Relaxed point defects in Al3PSe3 (Cmc21)

Each is one defect in a periodic cell, named by the atoms that it adds and removes. Nearby atoms may have rearranged, and its site needn't be the most stable one. Unless it was free, the lattice is the bulk crystal's, which may come from another functional.

Se in place of one P atom (Al48P15Se49, charge +1), relaxed in r2SCAN:
112
Lattice="7.6889 0 12.7269 -7.6889 0 12.7269 7.6889 -13.477 0" pbc="T T T"
Al 5.676 -8.966 2.429
Al 1.842 -2.214 2.416
Se 5.87 -11.274 3.144
Se 2.018 -4.53 3.145
Se 3.84 -7.784 3.188
Se 0 -1.045 3.193
Al 5.847 -11.267 5.602
Al 9.531 -11.267 5.603
Al 7.689 -7.862 5.597
Al 1.998 -4.522 5.597
Al 5.68 -4.526 5.617
Al 3.846 -1.109 5.58
Se 2.024 -8.95 6.323
Se 5.662 -8.947 6.325
Se -1.819 -2.207 6.32
Se 1.82 -2.206 6.32
Se 7.689 -12.433 6.387
P 3.845 -12.339 6.37
Se 3.836 -5.695 6.384
P 0 -5.604 6.375
Al 3.848 -12.366 8.757
Al 11.531 -12.366 8.757
Al 2.016 -8.966 8.769
Al 5.688 -8.958 8.78
Al 9.691 -8.957 8.78
Al 0 -5.637 8.754
Al 7.689 -5.637 8.764
Al -1.844 -2.195 8.765
Al 1.843 -2.194 8.764
Al 5.849 -2.213 8.78
Se 1.819 -11.276 9.504
Se 5.87 -11.273 9.506
Se 9.51 -11.272 9.507
P 0.001 -7.888 9.545
Se -2.029 -4.532 9.49
Se 2.029 -4.531 9.489
Se 5.667 -4.533 9.507
P 7.689 -7.884 9.552
Se 3.843 -7.787 9.566
P -3.845 -1.14 9.552
Se -0.001 -1.052 9.578
P 3.846 -1.14 9.552
Al 0.001 -7.998 11.904
Al 7.689 -7.857 11.94
Al -2.128 -4.447 11.905
Al 2.127 -4.446 11.904
Al -3.857 -1.101 11.937
Al 3.858 -1.101 11.937
Al 1.847 -11.276 11.951
Al 5.847 -11.263 11.957
Al 9.531 -11.263 11.957
Al 13.531 -11.275 11.951
Al 5.707 -4.518 11.955
Al 9.669 -4.517 11.955
Se 7.689 -12.427 12.749
P 3.845 -12.337 12.733
P 11.533 -12.337 12.733
Se -2.048 -8.939 12.688
Se 2.049 -8.939 12.687
Se 5.666 -8.949 12.688
Se 9.713 -8.949 12.688
Se 0 -5.604 12.744
P 7.688 -5.607 12.736
Se -5.872 -2.205 12.688
Se -1.806 -2.197 12.683
Se 1.807 -2.195 12.683
Se 5.872 -2.206 12.687
Se 0 -12.419 12.758
Se -3.853 -5.699 12.751
Se 3.851 -5.699 12.75
Al 3.847 -12.366 15.125
Al 11.532 -12.366 15.125
Al 5.696 -8.962 15.141
Al 9.682 -8.962 15.141
Al 7.689 -5.634 15.127
Al 5.847 -2.214 15.142
Al 2.016 -8.966 15.156
Al -1.848 -2.207 15.151
Al 1.847 -2.207 15.151
Al 0 -5.622 15.293
Se 1.821 -11.274 15.872
Se 5.868 -11.275 15.871
Se 9.512 -11.274 15.872
P 0.001 -7.894 15.918
P 7.689 -7.88 15.918
Se 3.851 -7.784 15.916
Se -2.049 -4.538 15.866
Se 2.049 -4.538 15.865
Se 5.671 -4.53 15.872
P -3.845 -1.141 15.915
Se 0 -1.05 15.928
P 3.845 -1.141 15.915
Al 5.846 -11.268 18.324
Al 9.531 -11.269 18.325
Al 7.69 -7.857 18.306
Al 2.008 -4.525 18.344
Al 5.689 -4.523 18.324
Al 3.844 -1.109 18.307
Se 5.666 -8.95 19.05
Se 7.689 -12.432 19.114
P 3.844 -12.339 19.097
Se 2.028 -8.947 19.052
Se 3.85 -5.695 19.111
P 0 -5.604 19.096
Se -1.821 -2.212 19.051
Se 1.822 -2.211 19.051
Al 5.675 -8.966 21.496
Al 1.84 -2.213 21.507
Se 5.872 -11.276 22.23
Se 2.022 -4.532 22.234
Se 3.848 -7.788 22.293
Se 0 -1.049 22.299

P in place of one Se atom (Al48P17Se47, charge -1), relaxed in r2SCAN:
112
Lattice="7.6889 0 12.7269 -7.6889 0 12.7269 7.6889 -13.477 0" pbc="T T T"
Al 5.703 -8.952 2.42
Al 1.846 -2.217 2.415
Se 5.861 -11.268 3.149
Se 2.021 -4.532 3.148
Se 3.843 -7.79 3.187
Se 0.001 -1.048 3.187
Al 5.863 -11.257 5.619
Al 7.811 -7.936 5.632
Al 2.002 -4.524 5.604
Al 5.7 -4.537 5.602
Al 3.842 -1.095 5.586
Al 9.507 -11.128 5.664
Se 2.025 -8.949 6.329
Se 5.674 -8.945 6.324
Se -1.821 -2.205 6.329
Se 1.822 -2.208 6.327
Se 7.696 -12.444 6.359
P 3.845 -12.338 6.371
Se 3.844 -5.693 6.382
P -0.002 -5.602 6.37
Al 9.697 -8.941 8.603
Al 7.688 -5.649 8.748
Al 3.848 -12.366 8.759
Al 11.525 -12.358 8.757
Al 1.998 -8.951 8.783
Al 5.705 -8.948 8.763
Al -0.001 -5.636 8.76
Al -1.842 -2.219 8.782
Al 1.846 -2.214 8.779
Al 5.843 -2.217 8.775
Se 1.827 -11.269 9.511
Se 5.869 -11.272 9.502
Se 9.521 -11.253 9.5
P 7.708 -7.89 9.545
Se -2.022 -4.537 9.509
Se 2.019 -4.532 9.507
Se 5.672 -4.532 9.505
P -0.009 -7.883 9.554
Se 3.849 -7.801 9.568
P -3.845 -1.142 9.552
Se 0 -1.055 9.569
P 3.846 -1.139 9.552
Al 9.541 -11.262 11.933
Al 0.004 -7.854 11.943
Al 7.695 -7.852 11.922
Al -3.843 -1.11 11.941
Al 3.845 -1.109 11.939
Al 1.848 -11.261 11.967
Al 5.848 -11.265 11.953
Al 13.53 -11.263 11.952
Al -1.999 -4.528 11.962
Al 1.999 -4.527 11.959
Al 5.69 -4.528 11.954
Al 9.687 -4.525 11.957
Se -0.002 -12.428 12.736
Se 7.696 -12.422 12.74
P 3.849 -12.342 12.737
P 11.533 -12.341 12.737
Se 2.021 -8.951 12.695
Se 5.675 -8.95 12.679
Se -2.017 -8.949 12.69
Se 9.713 -8.949 12.686
Se 3.845 -5.69 12.74
P 0.001 -5.602 12.737
P 7.689 -5.603 12.734
Se -5.865 -2.207 12.687
Se -1.824 -2.211 12.692
Se 1.827 -2.212 12.694
Se 5.864 -2.212 12.686
Se -3.847 -5.684 12.751
Al 3.832 -12.354 15.133
Al 11.536 -12.364 15.127
Al 5.688 -8.959 15.134
Al 9.687 -8.955 15.135
Al -0.001 -5.651 15.132
Al 7.69 -5.635 15.124
Al -1.848 -2.219 15.148
Al 1.843 -2.224 15.149
Al 5.847 -2.22 15.14
Al 2 -8.965 15.166
Se 1.825 -11.271 15.884
Se 5.864 -11.27 15.878
Se 9.51 -11.271 15.873
P 0.003 -7.885 15.933
P 7.687 -7.883 15.919
Se 3.857 -7.771 15.894
Se -2.02 -4.534 15.872
Se 2.019 -4.538 15.874
Se 5.67 -4.534 15.873
P -3.846 -1.137 15.919
P 3.846 -1.143 15.916
Se -0.001 -1.05 15.922
Al 5.815 -11.258 18.337
Al 9.53 -11.265 18.329
Al 7.683 -7.861 18.313
Al 1.991 -4.545 18.334
Al 5.682 -4.523 18.33
Al 3.843 -1.11 18.309
P 2.077 -8.93 19.016
Se 7.676 -12.419 19.103
P 3.816 -12.333 19.099
Se 5.652 -8.934 19.05
Se 3.848 -5.699 19.109
P -0.004 -5.626 19.092
Se -1.827 -2.214 19.051
Se 1.827 -2.217 19.055
Al 5.66 -8.942 21.509
Al 1.842 -2.221 21.507
Se 5.869 -11.268 22.231
Se 2.018 -4.535 22.235
Se 3.82 -7.821 22.332
Se -0.002 -1.051 22.288
